Relaxed crystal structures

Zr4RhPd (I422), relaxed in r2SCAN:
{"group": "I422", "cell": {"a": 6.592, "c": 5.503}, "sites": [["Rh", "2a", 0, 0, 0], ["Pd", "2b", 0, 0, 0.5], ["Zr", "8j", 0.1614, 0.6614, 0.25]]}

Th4RhPd (I422), relaxed in r2SCAN:
{"group": "I422", "cell": {"a": 7.249, "c": 5.973}, "sites": [["Rh", "2a", 0, 0, 0], ["Pd", "2b", 0, 0, 0.5], ["Th", "8j", 0.1646, 0.6646, 0.25]]}

URh2Pd (P4/mmm), relaxed in r2SCAN:
{"group": "P4/mmm", "cell": {"a": 4.103, "c": 3.891}, "sites": [["U", "1a", 0, 0, 0], ["Pd", "1c", 0.5, 0.5, 0], ["Rh", "2e", 0, 0.5, 0.5]]}

Ti4RhPd (Cmmm), relaxed in r2SCAN:
{"group": "Cmmm", "cell": {"a": 4.342, "b": 9.902, "c": 4.346}, "sites": [["Pd", "2a", 0, 0, 0], ["Rh", "2c", 0.5, 0, 0.5], ["Ti", "4i", 0, 0.3382, 0], ["Ti", "4j", 0, 0.1631, 0.5]]}
